Relaxed structures from a DFT study of these cases:
- Hf on In's site with added H near the interface of amorphous Al2O3 on bixbyite In2O3(001)
- Hf on In's site near the interface of amorphous Al2O3 on bixbyite In2O3(001)

They can include metastable forms and reference structures, such as a clean host or a free molecule. Learned potentials proposed many of the starting structures, and made any amorphous part.

A periodic cell (Al44HHfIn47O138, charge +2), relaxed in r2SCAN:
231
Lattice="10.1571 0 0 0 10.1571 0 0 0 26.5713" pbc="T T T"
O 6.497 4.038 0.127
O 1.973 4.544 0.283
O 3.88 9.488 0.349
In 2.683 7.784 0.936
In 7.88 2.706 1.108
In 0.082 4.981 1.062
In 7.595 7.766 1.125
In 0.215 9.842 1.051
In 5.295 0.587 1.238
In 2.706 2.797 1.222
In 5.341 5.439 1.241
O 9.318 1.249 2.099
O 1.19 6.446 2.145
O 6.308 9.109 2.132
O 4.201 4.047 2.235
O 4.001 6.803 2.331
O 1.714 9.178 2.414
O 3.663 1.349 2.547
O 8.746 4.144 2.485
O 6.786 6.35 2.522
O 9.066 8.666 2.468
O 6.507 1.754 2.628
O 1.381 3.631 2.688
In 7.824 0.131 3.303
In 2.649 5.256 3.291
In 0.472 7.773 3.634
In 5.51 7.77 3.643
In 4.912 2.686 3.748
In 9.973 2.683 3.663
In 2.654 0.167 3.973
In 7.787 5.236 4.042
O 1.336 1.714 4.848
O 6.431 3.694 4.829
O 9.104 6.819 4.82
O 4.001 8.736 4.753
O 8.733 1.276 4.874
O 3.642 4.153 4.915
O 1.727 6.356 4.885
O 6.787 9.208 4.853
O 6.313 6.454 5.24
O 1.242 9.117 5.213
O 4.088 1.352 5.286
O 9.201 4.038 5.272
In 0.138 0.502 6.2
In 2.674 2.719 6.207
In 7.763 2.7 6.202
In 5.203 4.916 6.211
In 0.157 5.591 6.199
In 2.668 7.786 6.187
In 7.744 7.795 6.184
In 5.223 9.973 6.176
O 6.324 1.365 7.186
O 1.253 4.061 7.247
O 4.092 6.449 7.202
O 9.171 9.137 7.184
O 3.64 9.212 7.535
O 1.696 1.296 7.604
O 6.777 4.129 7.556
O 8.729 6.379 7.587
O 1.332 6.826 7.648
O 6.411 8.758 7.627
O 9.085 1.741 7.662
O 3.99 3.68 7.692
In 7.736 0.171 8.389
In 2.671 5.265 8.419
In 0.47 2.708 8.728
In 5.549 2.704 8.731
In 4.862 7.803 8.721
In 9.941 7.799 8.717
In 2.69 0.178 9.071
In 7.716 5.282 9.055
O 3.999 1.747 9.926
O 9.13 3.724 9.911
O 6.419 6.853 9.856
O 1.34 8.757 9.86
O 8.709 9.191 9.944
O 6.784 1.299 9.954
O 3.627 6.386 9.964
O 1.621 4.223 10.065
O 6.34 4.095 10.285
O 4.088 9.165 10.304
O 1.204 1.412 10.4
O 9.229 6.44 10.414
In 5.19 0.538 11.313
In 2.708 2.698 11.347
In 7.703 2.782 11.25
Hf 0.109 4.922 11.302
In 5.228 5.629 11.276
In 2.704 7.834 11.283
In 7.686 7.837 11.312
In 0.141 9.883 11.259
H 10.135 1.983 11.631
O 9.436 1.602 12.206
O 4.141 4.039 12.176
O 1.16 6.419 12.319
O 6.216 9.13 12.272
O 8.8 4.216 12.587
O 6.777 6.38 12.614
O 1.675 9.165 12.65
O 6.505 1.81 12.658
O 1.301 3.69 12.715
O 3.991 6.867 12.686
O 9.039 8.922 12.695
O 3.643 1.307 12.83
In 2.724 5.285 13.4
In 7.506 0.092 13.565
In 0.38 7.772 13.821
In 4.917 2.729 13.892
In 5.455 7.698 13.987
In 10.052 2.798 14.057
In 7.827 5.329 14.164
In 2.571 0.062 14.284
O 3.736 4.183 14.805
O 8.891 7.008 14.831
O 6.909 8.888 14.968
O 4.138 9.03 15.001
O 8.68 1.168 15.098
O 1.074 1.402 15.081
O 6.685 3.567 15.082
O 5.844 1.18 15.157
O 2.126 6.294 15.228
O 9.287 4.21 15.348
O 6.06 6.101 15.264
O 1.113 8.92 15.432
Al 7.254 2.014 15.781
Al 8.01 8.05 15.994
Al 4.791 0.111 16.095
Al 0.018 0.154 16.108
O 3.371 1.179 16.221
Al 6.046 4.727 16.318
Al 3.033 4.893 16.294
O 1.548 3.852 16.378
Al 1.674 7.273 16.692
Al 1.941 2.089 16.753
Al 0.018 4.771 16.764
O 9.137 9.078 16.917
O 4.617 4.075 17.11
O 0.083 6.51 17.175
O 7.488 4.843 17.412
O 7.089 7.558 17.386
O 0.649 1.071 17.531
O 7.301 2.045 17.531
O 2.819 6.085 17.634
O 5.588 9.871 17.579
O 1.461 8.491 18.018
O 9.765 3.918 18.335
O 2.454 2.797 18.447
Al 7.611 6.282 18.449
Al 9.863 8.14 18.387
Al 8.006 3.414 18.466
Al 4.18 3.2 18.579
Al 5.864 8.268 18.6
Al 6.503 0.8 18.719
O 4.138 7.968 18.949
Al 0.764 0.704 19.288
O 5.005 1.796 19.36
Al 1.105 3.59 19.378
Al 3.338 6.202 19.41
O 6.22 6.591 19.421
Al 2.609 8.711 19.352
O 8.926 6.942 19.468
O 6.819 9.404 19.609
O 9.739 9.542 19.606
O 2.468 0.268 19.747
O 6.919 3.92 19.725
O 4.289 4.566 19.664
O 7.722 1.473 19.991
O 0.317 2.192 20.18
O 1.885 4.894 20.25
O 2.104 7.329 20.301
Al 5.947 5.329 20.627
Al 8.238 9.84 20.669
Al 3.95 1.012 20.779
Al 6.511 2.576 20.927
O 4.296 6.269 21.221
Al 8.586 6.788 21.282
Al 3.713 4.243 21.44
O 3.116 2.482 21.506
Al 9.304 2.281 21.597
O 5.563 1.227 21.725
O 7.324 5.68 21.748
Al 1.673 6.175 21.655
O 5.465 3.947 21.8
O 7.912 8.378 21.803
O 3.751 9.505 21.767
O 9.178 0.546 22.012
O 10.068 6.12 22.019
O 7.787 2.957 22.1
Al 4.005 7.728 22.204
O 0.179 3.403 22.52
O 2.516 4.684 22.699
Al 1.857 2.866 22.834
O 1.501 0.984 22.941
O 2.413 7.364 22.865
Al 6.959 4.238 23.098
Al 2.943 0.004 23.2
Al 0.015 0.084 23.401
Al 9.974 4.963 23.422
Al 6.958 8.301 23.35
Al 5.746 1.192 23.477
O 5.235 7.747 23.495
O 0.122 8.58 23.954
O 6.915 10.03 23.98
O 4.119 0.937 24.114
O 6.185 2.735 24.164
O 8.448 4.67 24.182
O 6.136 5.395 24.175
O 7.964 7.377 24.439
Al 1.768 7.718 24.541
O 1.685 3.163 24.616
O 0.871 5.887 24.575
O 2.507 9.365 24.659
O 9.505 1.069 24.779
Al 4.848 6.376 24.89
Al 2.347 4.889 25.166
O 4.128 4.604 25.329
Al 7.503 5.798 25.268
Al 7.938 0.366 25.374
Al 9.462 7.78 25.393
O 3.15 6.827 25.451
Al 0.482 2.262 25.573
Al 5.288 3.283 25.573
Al 3.242 0.487 25.746
O 6.036 6.752 26.293
O 0.888 8.087 26.33
O 8.622 9.159 26.307
O 4.235 2.021 26.432
O 1.604 1.182 26.532
O 6.958 1.182 26.523
O 8.803 6.349 26.549
O 9.607 3.234 26.565

A periodic cell (Al44HHfIn47O138, charge +2), relaxed in r2SCAN:
231
Lattice="10.1571 0 0 0 10.1571 0 0 0 26.5713" pbc="T T T"
O 6.504 4.046 0.115
O 1.975 4.546 0.276
O 3.885 9.488 0.344
In 2.688 7.784 0.932
In 0.22 9.841 1.044
In 7.886 2.71 1.099
In 0.087 4.985 1.054
In 7.599 7.767 1.12
In 5.3 0.588 1.231
In 2.712 2.801 1.215
In 5.345 5.442 1.237
O 9.324 1.25 2.085
O 1.197 6.447 2.14
O 6.313 9.11 2.125
O 4.207 4.048 2.229
O 4.006 6.803 2.328
O 1.721 9.178 2.406
O 3.671 1.351 2.539
O 8.753 4.146 2.477
O 6.793 6.349 2.517
O 9.073 8.666 2.462
O 6.514 1.755 2.619
O 1.389 3.635 2.68
In 7.832 0.131 3.292
In 2.656 5.257 3.286
In 9.985 2.683 3.649
In 0.48 7.774 3.628
In 5.52 7.77 3.637
In 4.921 2.687 3.74
In 2.665 0.168 3.963
In 7.799 5.237 4.035
O 4.012 8.738 4.744
O 1.35 1.718 4.834
O 6.442 3.695 4.818
O 9.116 6.816 4.814
O 6.8 9.206 4.843
O 8.747 1.275 4.856
O 3.652 4.154 4.909
O 1.736 6.354 4.882
O 6.325 6.454 5.235
O 1.255 9.117 5.201
O 4.1 1.353 5.278
O 9.217 4.038 5.262
In 0.152 0.503 6.182
In 2.688 2.72 6.203
In 7.78 2.695 6.181
In 5.214 4.915 6.202
In 0.169 5.59 6.2
In 2.681 7.786 6.176
In 7.759 7.793 6.176
In 5.237 9.975 6.164
O 6.348 1.363 7.165
O 4.106 6.449 7.194
O 9.188 9.136 7.164
O 1.265 4.06 7.255
O 6.797 4.125 7.537
O 3.652 9.209 7.523
O 1.712 1.292 7.578
O 9.102 1.738 7.641
O 8.748 6.38 7.587
O 1.35 6.833 7.645
O 6.426 8.76 7.612
O 4.011 3.683 7.692
In 7.757 0.168 8.375
In 2.686 5.271 8.413
In 0.485 2.687 8.724
In 5.594 2.702 8.712
In 4.883 7.806 8.704
In 9.965 7.82 8.709
In 7.736 5.258 9.037
In 2.689 0.166 9.054
O 6.449 6.84 9.823
O 6.809 1.287 9.936
O 4.052 1.726 9.869
O 9.142 3.7 9.893
O 1.337 8.77 9.884
O 8.734 9.201 9.926
O 3.644 6.398 9.96
O 1.649 4.235 10.075
O 6.373 4.072 10.296
O 4.115 9.173 10.283
O 1.256 1.398 10.359
O 9.271 6.427 10.387
In 2.817 2.706 11.242
In 5.269 5.636 11.245
In 5.216 0.534 11.306
In 7.755 2.712 11.267
Hf 0.086 4.916 11.267
In 7.721 7.827 11.273
In 2.726 7.869 11.254
In 0.125 9.979 11.293
H 0.62 2.49 11.993
O 4.08 4.115 12.173
O 6.293 9.152 12.238
O 9.166 1.397 12.372
O 1.199 6.231 12.427
O 1.076 3.21 12.489
O 6.409 1.844 12.64
O 8.805 4.215 12.579
O 6.8 6.385 12.588
O 4.067 6.969 12.645
O 9.107 8.771 12.641
O 1.679 9.114 12.659
O 3.613 1.307 12.792
In 7.665 0.136 13.442
In 2.897 5.44 13.454
In 0.386 7.72 13.834
In 4.886 2.7 13.895
In 5.538 7.787 13.955
In 9.847 2.664 14.098
In 7.818 5.33 14.149
In 2.548 0.058 14.277
O 3.64 4.11 14.798
O 8.881 6.989 14.865
O 7.001 8.969 14.902
O 4.145 9.035 14.986
O 1.032 1.385 15.091
O 6.685 3.557 15.088
O 8.637 1.146 15.212
O 5.762 1.204 15.191
O 6 6.087 15.203
O 9.296 4.223 15.321
O 2.176 6.313 15.258
O 1.098 8.902 15.442
Al 7.181 1.98 15.815
Al 8.011 8.083 15.985
Al 0.007 0.139 16.142
Al 4.74 0.114 16.112
O 3.309 1.151 16.235
Al 6.039 4.738 16.298
Al 3.014 4.878 16.317
O 1.525 3.856 16.404
Al 1.682 7.278 16.716
Al 1.902 2.091 16.758
Al -0.001 4.772 16.759
O 9.134 9.064 16.954
O 4.605 4.078 17.093
O 0.097 6.504 17.183
O 7.044 7.561 17.341
O 7.476 4.857 17.398
O 0.626 1.074 17.555
O 7.256 2.056 17.558
O 5.566 9.873 17.581
O 2.815 6.079 17.655
O 1.461 8.499 18.032
O 9.744 3.921 18.334
O 2.444 2.8 18.45
Al 7.595 6.304 18.422
Al 9.868 8.139 18.406
Al 7.987 3.43 18.456
Al 4.171 3.202 18.574
Al 5.844 8.271 18.589
Al 6.484 0.797 18.731
O 4.124 7.975 18.96
Al 0.753 0.709 19.308
O 4.987 1.795 19.363
Al 1.092 3.597 19.376
Al 3.331 6.206 19.42
O 6.207 6.59 19.401
Al 2.601 8.718 19.373
O 8.906 6.948 19.456
O 6.815 9.393 19.597
O 9.739 9.538 19.627
O 6.905 3.918 19.721
O 4.283 4.566 19.66
O 2.456 0.275 19.762
O 7.703 1.457 20.007
O 0.305 2.202 20.187
O 1.879 4.891 20.259
O 2.089 7.329 20.307
Al 5.939 5.327 20.614
Al 8.227 9.842 20.672
Al 3.939 1.017 20.782
Al 6.503 2.576 20.928
O 4.289 6.272 21.215
Al 8.575 6.79 21.275
Al 3.705 4.244 21.439
O 3.109 2.486 21.51
Al 9.297 2.284 21.606
O 5.552 1.229 21.727
O 7.312 5.684 21.738
Al 1.665 6.175 21.661
O 5.458 3.95 21.797
O 7.902 8.38 21.802
O 3.744 9.502 21.765
O 9.171 0.549 22.018
O 10.057 6.121 22.015
O 7.781 2.965 22.097
Al 4.001 7.728 22.204
O 0.174 3.403 22.531
O 2.514 4.687 22.705
Al 1.853 2.866 22.836
O 1.498 0.982 22.937
O 2.409 7.364 22.867
Al 6.949 4.244 23.092
Al 2.939 0.002 23.2
Al 0.013 0.082 23.4
Al 9.963 4.966 23.422
Al 6.953 8.301 23.351
Al 5.741 1.192 23.478
O 5.229 7.75 23.494
O 0.119 8.578 23.95
O 6.913 10.03 23.98
O 4.116 0.933 24.113
O 6.18 2.738 24.158
O 8.438 4.671 24.178
O 6.129 5.4 24.17
O 7.96 7.376 24.437
Al 1.764 7.72 24.543
O 1.692 3.157 24.616
O 0.865 5.885 24.572
O 2.5 9.367 24.66
O 9.507 1.067 24.779
Al 4.844 6.38 24.889
Al 2.347 4.887 25.157
O 4.128 4.607 25.329
Al 7.495 5.795 25.268
Al 7.939 0.366 25.37
O 3.147 6.829 25.448
Al 9.458 7.778 25.389
Al 0.486 2.261 25.571
Al 5.289 3.287 25.569
Al 3.242 0.488 25.744
O 6.034 6.755 26.29
O 0.886 8.084 26.326
O 8.621 9.158 26.303
O 4.239 2.023 26.427
O 1.607 1.182 26.531
O 6.96 1.187 26.517
O 8.801 6.348 26.544
O 9.611 3.239 26.557

A periodic cell (Al44HHfIn47O138, charge +2), relaxed in r2SCAN:
231
Lattice="10.1571 0 0 0 10.1571 0 0 0 26.5713" pbc="T T T"
O 6.506 4.05 0.115
O 1.976 4.547 0.277
O 3.888 9.492 0.343
In 2.69 7.787 0.921
In 0.086 4.991 1.046
In 0.22 9.845 1.036
In 7.89 2.715 1.094
In 7.596 7.772 1.116
In 5.303 0.593 1.225
In 2.712 2.801 1.212
In 5.345 5.448 1.231
O 9.329 1.256 2.089
O 1.198 6.449 2.133
O 6.313 9.117 2.128
O 4.211 4.053 2.222
O 4.006 6.811 2.327
O 1.723 9.183 2.401
O 3.677 1.356 2.539
O 8.755 4.151 2.479
O 6.79 6.356 2.518
O 9.071 8.674 2.458
O 6.522 1.764 2.615
O 1.395 3.636 2.685
In 7.834 0.14 3.287
In 2.659 5.264 3.275
In 9.986 2.69 3.649
In 0.483 7.781 3.614
In 5.515 7.778 3.636
In 4.936 2.695 3.727
In 2.671 0.167 3.956
In 7.796 5.245 4.034
O 1.354 1.714 4.829
O 6.446 3.699 4.831
O 9.114 6.834 4.802
O 4.013 8.744 4.755
O 6.794 9.226 4.844
O 8.745 1.283 4.861
O 3.667 4.164 4.896
O 1.741 6.365 4.871
O 6.324 6.465 5.237
O 1.251 9.117 5.197
O 4.124 1.355 5.266
O 9.212 4.048 5.267
In 0.148 0.499 6.173
In 2.72 2.717 6.167
In 7.779 2.699 6.195
In 5.211 4.923 6.2
In 0.168 5.609 6.173
In 2.676 7.792 6.178
In 7.756 7.828 6.163
In 5.237 9.981 6.184
O 6.352 1.372 7.197
O 1.298 4.074 7.187
O 4.101 6.454 7.2
O 9.18 9.161 7.187
O 1.756 1.264 7.549
O 3.635 9.218 7.537
O 6.79 4.131 7.558
O 8.724 6.409 7.55
O 1.331 6.828 7.637
O 6.414 8.763 7.629
O 9.12 1.769 7.652
O 4.016 3.679 7.69
In 7.75 0.178 8.42
In 2.685 5.273 8.415
In 0.595 2.681 8.617
In 4.834 7.83 8.725
In 9.951 7.805 8.718
In 5.56 2.69 8.756
In 7.589 5.413 8.986
In 2.671 0.157 9.096
O 3.99 1.745 9.935
O 6.365 6.891 9.87
O 1.306 8.75 9.9
O 8.705 9.141 9.948
O 6.76 1.285 9.978
O 1.583 4.217 10.008
O 3.618 6.384 9.969
O 9.374 3.165 10.24
O 6.44 4.112 10.284
O 9.171 6.217 10.299
O 4.064 9.158 10.319
O 1.223 1.37 10.37
H 9.864 2.443 10.707
Hf 0.138 4.889 11.35
In 5.213 5.613 11.298
In 2.681 7.832 11.303
In 7.681 7.805 11.324
In 0.105 9.954 11.339
In 5.15 0.515 11.353
In 2.676 2.657 11.369
In 7.609 2.719 11.399
O 4.108 4.029 12.156
O 1.153 6.381 12.305
O 6.253 9.132 12.263
O 9.137 1.371 12.404
O 8.771 4.208 12.572
O 6.771 6.352 12.607
O 6.339 1.785 12.705
O 1.288 3.65 12.718
O 3.988 6.87 12.694
O 9.085 8.729 12.655
O 1.662 9.139 12.682
O 3.571 1.286 12.854
In 2.726 5.273 13.401
In 7.648 0.102 13.486
In 0.396 7.708 13.867
In 4.851 2.681 13.958
In 9.975 2.682 13.978
In 5.479 7.727 13.982
In 7.826 5.306 14.181
In 2.536 0.032 14.322
O 3.734 4.198 14.812
O 8.882 6.972 14.874
O 6.963 8.923 14.911
O 4.134 9.013 15.022
O 1.044 1.39 15.093
O 6.685 3.547 15.094
O 8.66 1.119 15.213
O 5.79 1.191 15.223
O 6.045 6.094 15.246
O 2.071 6.299 15.202
O 9.314 4.165 15.299
O 1.084 8.908 15.464
Al 7.224 1.98 15.814
Al 7.995 8.059 15.99
Al 4.756 0.101 16.125
Al 10.125 0.159 16.135
O 3.33 1.159 16.237
Al 6.032 4.72 16.306
Al 3.025 4.885 16.306
O 1.554 3.85 16.394
Al 0.009 4.751 16.73
Al 1.653 7.273 16.695
Al 1.905 2.082 16.755
O 9.121 9.054 16.951
O 4.607 4.065 17.11
O 0.085 6.482 17.185
O 7.478 4.845 17.399
O 7.048 7.556 17.364
O 0.626 1.067 17.551
O 7.277 2.043 17.563
O 2.828 6.1 17.616
O 5.565 9.862 17.601
O 1.452 8.481 18.032
O 9.753 3.906 18.317
Al 7.599 6.29 18.428
Al 9.858 8.135 18.402
O 2.442 2.784 18.455
Al 7.995 3.425 18.453
Al 4.167 3.189 18.579
Al 5.849 8.263 18.603
Al 6.494 0.791 18.735
O 4.128 7.962 18.965
Al 0.754 0.702 19.302
O 4.995 1.792 19.37
Al 1.089 3.588 19.367
Al 3.332 6.201 19.404
O 6.214 6.582 19.414
Al 2.599 8.708 19.361
O 8.908 6.939 19.464
O 6.817 9.388 19.612
O 9.739 9.533 19.627
O 6.918 3.912 19.726
O 4.279 4.561 19.658
O 2.459 0.264 19.759
O 7.71 1.45 20.019
O 0.306 2.195 20.186
O 1.873 4.89 20.243
O 2.098 7.323 20.306
Al 5.943 5.319 20.619
Al 8.231 9.835 20.676
Al 3.94 1.01 20.78
Al 6.504 2.569 20.929
O 4.292 6.259 21.221
Al 8.575 6.783 21.277
Al 3.708 4.243 21.436
O 3.11 2.482 21.508
Al 9.291 2.276 21.598
O 5.551 1.224 21.731
O 7.315 5.677 21.749
Al 1.664 6.168 21.651
O 5.458 3.943 21.798
O 7.906 8.372 21.808
O 3.747 9.498 21.769
O 9.173 0.543 22.023
O 10.059 6.116 22.017
O 7.778 2.955 22.104
Al 3.999 7.721 22.198
O 0.17 3.395 22.529
O 2.506 4.683 22.696
Al 1.85 2.862 22.828
O 1.501 0.98 22.941
O 2.409 7.358 22.865
Al 6.953 4.24 23.092
Al 2.942 10.156 23.2
Al 0.017 0.08 23.4
Al 9.966 4.96 23.419
Al 6.953 8.297 23.35
Al 5.742 1.19 23.478
O 5.228 7.744 23.494
O 0.12 8.575 23.952
O 6.911 10.026 23.982
O 4.117 0.931 24.117
O 6.182 2.733 24.163
O 8.442 4.668 24.182
O 6.13 5.393 24.176
O 7.958 7.374 24.441
Al 1.764 7.717 24.536
O 1.692 3.158 24.613
O 0.864 5.884 24.576
O 2.501 9.364 24.661
O 9.509 1.064 24.782
Al 4.845 6.383 24.883
Al 2.345 4.885 25.156
O 4.126 4.609 25.327
Al 7.498 5.792 25.267
Al 7.939 0.365 25.367
O 3.147 6.832 25.45
Al 9.459 7.777 25.388
Al 0.487 2.261 25.566
Al 5.29 3.293 25.566
Al 3.244 0.488 25.741
O 6.032 6.76 26.289
O 0.884 8.086 26.329
O 8.621 9.158 26.302
O 4.242 2.027 26.428
O 1.609 1.184 26.53
O 6.967 1.185 26.52
O 8.8 6.348 26.548
O 9.616 3.239 26.557

A periodic cell (Al44HHfIn47O138, charge +2), relaxed in r2SCAN:
231
Lattice="10.1571 0 0 0 10.1571 0 0 0 26.5713" pbc="T T T"
O 6.491 4.028 0.128
O 1.965 4.539 0.283
O 3.874 9.483 0.349
In 2.679 7.777 0.929
In 0.212 9.838 1.042
In 7.879 2.7 1.105
In 0.073 4.98 1.051
In 7.589 7.761 1.114
In 5.292 0.581 1.233
In 2.7 2.789 1.216
In 5.333 5.432 1.23
O 9.321 1.245 2.099
O 1.185 6.436 2.143
O 6.305 9.102 2.127
O 4.195 4.04 2.231
O 3.995 6.794 2.324
O 1.708 9.174 2.414
O 3.657 1.342 2.549
O 8.749 4.138 2.483
O 6.783 6.34 2.513
O 9.063 8.66 2.459
O 6.503 1.745 2.627
O 1.386 3.612 2.697
In 7.826 0.124 3.293
In 2.646 5.245 3.284
In 0.469 7.772 3.623
In 5.512 7.758 3.631
In 4.907 2.68 3.74
In 9.973 2.678 3.669
In 2.651 0.16 3.972
In 7.786 5.229 4.034
O 4.005 8.729 4.735
O 6.429 3.685 4.818
O 9.103 6.818 4.81
O 6.798 9.194 4.844
O 8.733 1.267 4.869
O 1.334 1.708 4.883
O 3.645 4.146 4.915
O 1.723 6.35 4.878
O 6.316 6.445 5.235
O 1.244 9.113 5.218
O 4.085 1.342 5.289
O 9.196 4.035 5.275
In 0.13 0.491 6.207
In 2.687 2.713 6.213
In 7.75 2.688 6.191
In 5.21 4.902 6.207
In 0.15 5.605 6.192
In 2.677 7.766 6.165
In 7.749 7.783 6.185
In 5.244 9.963 6.152
O 6.317 1.355 7.185
O 1.269 4.079 7.21
O 4.096 6.432 7.193
O 9.169 9.134 7.19
O 3.67 9.18 7.493
O 9.076 1.736 7.648
O 6.774 4.115 7.551
O 8.737 6.372 7.585
O 6.418 8.745 7.619
O 1.681 1.306 7.685
O 3.991 3.666 7.701
O 1.341 6.844 7.66
In 7.726 0.161 8.401
In 2.677 5.269 8.419
In 5.543 2.695 8.747
In 0.434 2.774 8.665
In 4.887 7.77 8.712
In 9.949 7.812 8.732
In 2.757 0.115 9.009
In 7.724 5.255 9.054
O 6.43 6.82 9.842
O 6.739 1.28 9.944
O 3.913 1.718 9.93
O 9.124 3.711 9.9
O 1.337 8.868 9.876
O 1.621 4.207 10.033
O 3.626 6.392 9.962
O 8.701 9.182 9.95
O 6.348 4.063 10.292
O 4.114 9.146 10.283
O 9.252 6.428 10.384
O 0.977 1.566 10.553
H 0.316 1.953 11.171
In 5.167 0.531 11.345
In 7.721 2.717 11.274
Hf 0.112 4.91 11.298
In 5.242 5.622 11.28
In 2.705 7.849 11.288
In 7.691 7.797 11.308
In 2.735 2.743 11.37
In 0.073 9.853 11.355
O 4.142 4.065 12.183
O 6.263 9.142 12.247
O 9.191 1.406 12.335
O 1.185 6.406 12.286
O 6.405 1.826 12.646
O 8.798 4.202 12.556
O 6.785 6.356 12.608
O 1.294 3.68 12.696
O 4.01 6.89 12.678
O 9.063 8.738 12.703
O 1.673 9.152 12.665
O 3.598 1.316 12.829
In 2.732 5.304 13.395
In 7.633 0.135 13.473
In 4.903 2.723 13.916
In 0.414 7.693 13.874
In 9.99 2.715 13.967
In 5.494 7.737 13.97
In 7.835 5.311 14.166
In 2.549 0.058 14.303
O 3.741 4.213 14.802
O 8.89 6.971 14.877
O 6.967 8.94 14.902
O 4.146 9.037 14.995
O 1.055 1.41 15.074
O 6.695 3.566 15.086
O 8.672 1.141 15.176
O 5.809 1.208 15.186
O 6.053 6.11 15.243
O 2.064 6.321 15.193
O 9.318 4.178 15.297
O 1.097 8.928 15.445
Al 7.239 1.997 15.798
Al 8 8.071 15.977
Al 4.773 0.121 16.099
Al 10.138 0.168 16.113
O 3.343 1.174 16.222
Al 6.038 4.736 16.3
Al 3.037 4.889 16.298
O 1.56 3.863 16.386
Al 1.916 2.093 16.742
Al 0.015 4.765 16.727
Al 1.665 7.283 16.695
O 9.13 9.067 16.932
O 4.616 4.071 17.104
O 0.095 6.496 17.186
O 7.484 4.856 17.394
O 7.058 7.571 17.358
O 0.633 1.077 17.533
O 7.287 2.051 17.548
O 2.841 6.11 17.606
O 5.575 9.877 17.58
O 1.457 8.495 18.024
O 9.758 3.916 18.31
O 2.447 2.792 18.444
Al 8 3.435 18.445
Al 7.601 6.301 18.421
Al 9.86 8.142 18.388
Al 4.173 3.195 18.572
Al 5.852 8.274 18.588
Al 6.499 0.799 18.723
O 4.131 7.977 18.956
Al 0.756 0.708 19.286
O 5 1.798 19.364
Al 1.093 3.592 19.36
Al 3.344 6.212 19.398
O 6.21 6.587 19.401
Al 2.601 8.717 19.357
O 8.909 6.948 19.457
O 6.816 9.396 19.601
O 9.738 9.541 19.612
O 6.918 3.915 19.718
O 4.283 4.566 19.651
O 2.459 0.273 19.752
O 7.712 1.456 20.01
O 0.305 2.198 20.173
O 1.877 4.891 20.239
O 2.1 7.325 20.295
Al 5.943 5.323 20.61
Al 8.232 9.838 20.666
Al 3.94 1.013 20.776
Al 6.501 2.571 20.921
O 4.292 6.267 21.211
Al 8.575 6.787 21.27
Al 3.704 4.244 21.428
O 3.108 2.482 21.504
Al 9.289 2.278 21.587
Al 1.665 6.17 21.642
O 5.55 1.225 21.726
O 7.314 5.681 21.741
O 5.457 3.946 21.79
O 7.904 8.376 21.8
O 3.743 9.5 21.764
O 9.174 0.545 22.014
O 10.059 6.118 22.01
O 7.775 2.956 22.098
Al 3.998 7.723 22.196
O 0.168 3.396 22.519
O 2.507 4.683 22.691
Al 1.849 2.865 22.826
O 1.498 0.982 22.943
O 2.406 7.358 22.858
Al 6.949 4.238 23.087
Al 2.939 -0.001 23.198
Al 6.95 8.298 23.343
Al 0.012 0.081 23.397
Al 9.966 4.961 23.412
Al 5.739 1.189 23.474
O 5.226 7.743 23.491
O 0.119 8.577 23.951
O 6.908 10.026 23.978
O 4.115 0.929 24.116
O 6.177 2.732 24.162
O 8.44 4.67 24.174
O 6.126 5.39 24.172
O 7.957 7.376 24.435
Al 1.762 7.713 24.532
O 1.682 3.161 24.611
O 0.861 5.884 24.572
O 2.502 9.358 24.656
O 9.501 1.063 24.778
Al 4.841 6.375 24.884
Al 2.34 4.885 25.163
O 4.123 4.601 25.335
Al 7.497 5.796 25.256
Al 7.933 0.36 25.368
O 3.142 6.821 25.446
Al 9.457 7.776 25.386
Al 0.478 2.259 25.565
Al 5.283 3.278 25.571
Al 3.238 0.48 25.742
O 6.03 6.748 26.288
O 0.882 8.083 26.33
O 8.618 9.153 26.302
O 4.232 2.014 26.433
O 1.6 1.178 26.528
O 6.957 1.174 26.524
O 8.796 6.343 26.542
O 9.604 3.229 26.561
